Relaxed crystal structures

PdP2 (C2/c), relaxed in HSE06:
{"group": "C2/c", "cell": {"a": 6.882, "b": 5.836, "c": 5.862, "beta": 121.45}, "sites": [["Pd", "4c", 0.25, 0.25, 0], ["P", "8f", 0.1856, 0.1242, 0.3336]]}

MgPH (Ama2), relaxed in HSE06:
{"group": "Ama2", "cell": {"a": 6.509, "b": 5.702, "c": 5.684}, "sites": [["Mg", "4a", 0, 0, 0], ["P", "4b", 0.25, 0.2284, 0.2742], ["H", "4b", 0.25, 0.0531, 0.4527]]}

MgPH (Ama2), relaxed in HSEsol:
{"group": "Ama2", "cell": {"a": 6.487, "b": 5.654, "c": 5.628}, "sites": [["Mg", "4a", 0, 0, 0], ["P", "4b", 0.25, 0.2267, 0.2764], ["H", "4b", 0.25, 0.0495, 0.4575]]}

MgPH (C2), relaxed in HSE06:
{"group": "C2", "cell": {"a": 7.022, "b": 4.039, "c": 7.793, "beta": 109.52}, "sites": [["Mg", "4c", 0.1097, 0, 0.3455], ["P", "2a", 0, 0.8865, 0], ["P", "2b", 0, 0.4966, 0.5], ["H", "4c", 0.1507, 0.6455, 0.0119]]}

MgPH (P42/mbc), relaxed in HSE06:
{"group": "P4_2/mbc", "cell": {"a": 8.026, "c": 6.522}, "sites": [["Mg", "4b", 0, 0, 0.25], ["Mg", "4d", 0, 0.5, 0.25], ["P", "8h", 0.0284, 0.25, 0], ["H", "8h", 0.2058, 0.252, 0]]}

MgPH (Pnma), relaxed in HSE06:
{"group": "Pnma", "cell": {"a": 8.49, "b": 4.561, "c": 5.607}, "sites": [["Mg", "4c", 0.1338, 0.25, -0.0216], ["P", "4c", 0.8665, 0.25, 0.2308], ["H", "4c", 0.9823, 0.25, 0.4145]]}

MgPH (Pnma), relaxed in HSE06:
{"group": "Pnma", "cell": {"a": 7.153, "b": 4.559, "c": 6.933}, "sites": [["Mg", "4c", 0.1468, 0.25, 0.0239], ["P", "4c", 0.7935, 0.25, 0.1404], ["H", "4c", 0.6437, 0.25, 1.0046]]}

MgPH (C2), relaxed in HSE06:
{"group": "C2", "cell": {"a": 14.848, "b": 4.082, "c": 12.355, "beta": 116.21}, "sites": [["Mg", "4c", 0.1662, -0.0023, 0.9881], ["Mg", "4c", 0.5177, -0.002, 0.1387], ["Mg", "4c", 0.8566, 0, 0.2873], ["P", "2a", 0, -0.0005, 0], ["P", "4c", 0.3488, -0.0027, 0.1525], ["P", "4c", 0.6928, 0.0489, 0.3114], ["P", "2b", 0, 0.8867, 0.5], ["H", "4c", 0.695, 0.3656, 0.3585], ["H", "4c", 0.702, 0.8775, 0.4153], ["H", "4c", 0.0542, 0.6492, 0.4685]]}

MgPH (P21/m), relaxed in HSE06:
{"group": "P2_1/m", "cell": {"a": 4.041, "b": 14.726, "c": 4.034, "beta": 119.62}, "sites": [["Mg", "4f", 0.3313, 0.077, 0.6657], ["P", "2a", 0, 0, 0], ["P", "2e", 0.4354, 0.25, 0.6639], ["H", "2e", 0.8177, 0.25, 0.9655], ["H", "2e", 0.5439, 0.25, 0.379]]}

Mg2ZnP3H3 (C2), relaxed in HSE06:
{"group": "C2", "cell": {"a": 14.788, "b": 4.042, "c": 11.978, "beta": 118.35}, "sites": [["Mg", "4c", 0.1665, 0.998, 0.9889], ["Mg", "4c", 0.5231, 0.9967, 0.1458], ["Zn", "4c", 0.8617, 0.0039, 0.2884], ["P", "2a", 0, -0.0011, 0], ["P", "4c", 0.3557, 0.9976, 0.1633], ["P", "4c", 0.7097, 0.0512, 0.314], ["P", "2b", 0, 0.8787, 0.5], ["H", "4c", 0.7182, 0.3747, 0.3622], ["H", "4c", 0.7309, 0.8867, 0.4279], ["H", "4c", 0.0561, 0.6404, 0.4713]]}

MgP2H4 (I-42d), relaxed in HSE06:
{"group": "I-42d", "cell": {"a": 7.064, "c": 12.394}, "sites": [["Mg", "4a", 0, 0, 0], ["P", "8d", 0.1499, 0.25, 0.125], ["H", "16e", 0.2842, 0.3484, 0.0614]]}

ZnAl2P4H4 (I-4), relaxed in HSEsol:
{"group": "I-4", "cell": {"a": 5.654, "c": 11.218}, "sites": [["Zn", "2a", 0, 0, 0], ["Al", "2b", 0, 0, 0.5], ["Al", "2c", 0, 0.5, 0.25], ["P", "8g", 0.2258, 0.2761, 0.1135], ["H", "8g", 0.3808, 0.1431, 0.1863]]}

SrPH (P21/m), relaxed in HSEsol:
{"group": "P2_1/m", "cell": {"a": 4.222, "b": 4.626, "c": 6.256, "beta": 97.44}, "sites": [["Sr", "2e", 0.2512, 0.25, 0.7509], ["P", "2e", 0.2432, 0.25, 0.2459], ["H", "2e", 0.5396, 0.25, 0.3897]]}

CdAl2P4H4 (I-4), relaxed in HSEsol:
{"group": "I-4", "cell": {"a": 5.858, "c": 11.21}, "sites": [["Cd", "2a", 0, 0, 0], ["Al", "2b", 0, 0, 0.5], ["Al", "2c", 0, 0.5, 0.25], ["P", "8g", 0.2346, 0.2933, 0.1172], ["H", "8g", 0.3825, 0.1707, 0.1939]]}

CdGa2P4H4 (I-4), relaxed in HSE06:
{"group": "I-4", "cell": {"a": 5.939, "c": 11.145}, "sites": [["Cd", "2a", 0, 0, 0], ["Ga", "2b", 0, 0, 0.5], ["Ga", "2c", 0, 0.5, 0.25], ["P", "8g", 0.2344, 0.2958, 0.1171], ["H", "8g", 0.38, 0.1802, 0.1961]]}

ZnGa2P4H4 (I-4), relaxed in HSEsol:
{"group": "I-4", "cell": {"a": 5.634, "c": 11.095}, "sites": [["Zn", "2a", 0, 0, 0], ["Ga", "2b", 0, 0, 0.5], ["Ga", "2c", 0, 0.5, 0.25], ["P", "8g", 0.2272, 0.276, 0.1142], ["H", "8g", 0.3841, 0.1472, 0.1889]]}

ZnGa2P4H4 (I-4), relaxed in HSE06:
{"group": "I-4", "cell": {"a": 5.711, "c": 11.192}, "sites": [["Zn", "2a", 0, 0, 0], ["Ga", "2b", 0, 0, 0.5], ["Ga", "2c", 0, 0.5, 0.25], ["P", "8g", 0.2262, 0.2782, 0.1137], ["H", "8g", 0.3792, 0.1507, 0.1881]]}

ZnInGaP4H4 (I-4), relaxed in HSE06:
{"group": "I-4", "cell": {"a": 5.908, "c": 11.291}, "sites": [["In", "2a", 0, 0, 0], ["Zn", "2b", 0, 0, 0.5], ["Ga", "2c", 0, 0.5, 0.25], ["P", "8g", 0.2297, 0.2921, 0.1172], ["H", "8g", 0.355, 0.1498, 0.1933]]}

ZnInGaP4H4 (Pc), relaxed in HSE06:
{"group": "Pn", "cell": {"a": 8.311, "b": 7.055, "c": 6.795, "beta": 90}, "sites": [["In", "2a", 0.625, 0.8257, 0], ["Zn", "2a", 0.128, 0.8231, 0.0007], ["Ga", "2a", 0.3763, 0.3159, 0.0012], ["P", "2a", 0.0953, 0.8418, 0.3523], ["P", "2a", 0.6576, 0.8596, 0.3735], ["P", "2a", 0.3871, 0.298, 0.3501], ["P", "2a", 0.8658, 0.3566, 0.4237], ["H", "2a", 0.2297, 0.753, 0.4406], ["H", "2a", 0.5223, 0.7581, 0.4427], ["H", "2a", 0.3774, 0.4925, 0.3976], ["H", "2a", 0.8753, 0.3622, 0.2159]]}

ZnInGaP4H4 (P-421m), relaxed in HSE06:
{"group": "P-42_1m", "cell": {"a": 5.765, "c": 12.758}, "sites": [["Zn", "2c", 0, 0.5, 0.2084], ["In", "2c", 0, 0.5, 0.7949], ["Ga", "2a", 0, 0, 0], ["P", "4e", 0.2378, 0.7378, 0.1019], ["P", "4e", 0.2605, 0.7605, 0.6822], ["H", "8f", 0.119, 0.8773, 0.6093]]}

ZnInGaP4H4 (I-4), relaxed in HSE06:
{"group": "I-4", "cell": {"a": 5.76, "c": 11.789}, "sites": [["In", "2a", 0, 0, 0], ["Ga", "2b", 0, 0, 0.5], ["Zn", "2c", 0, 0.5, 0.25], ["P", "8g", 0.236, 0.2916, 0.1171], ["H", "8g", 0.3915, 0.1448, 0.1756]]}
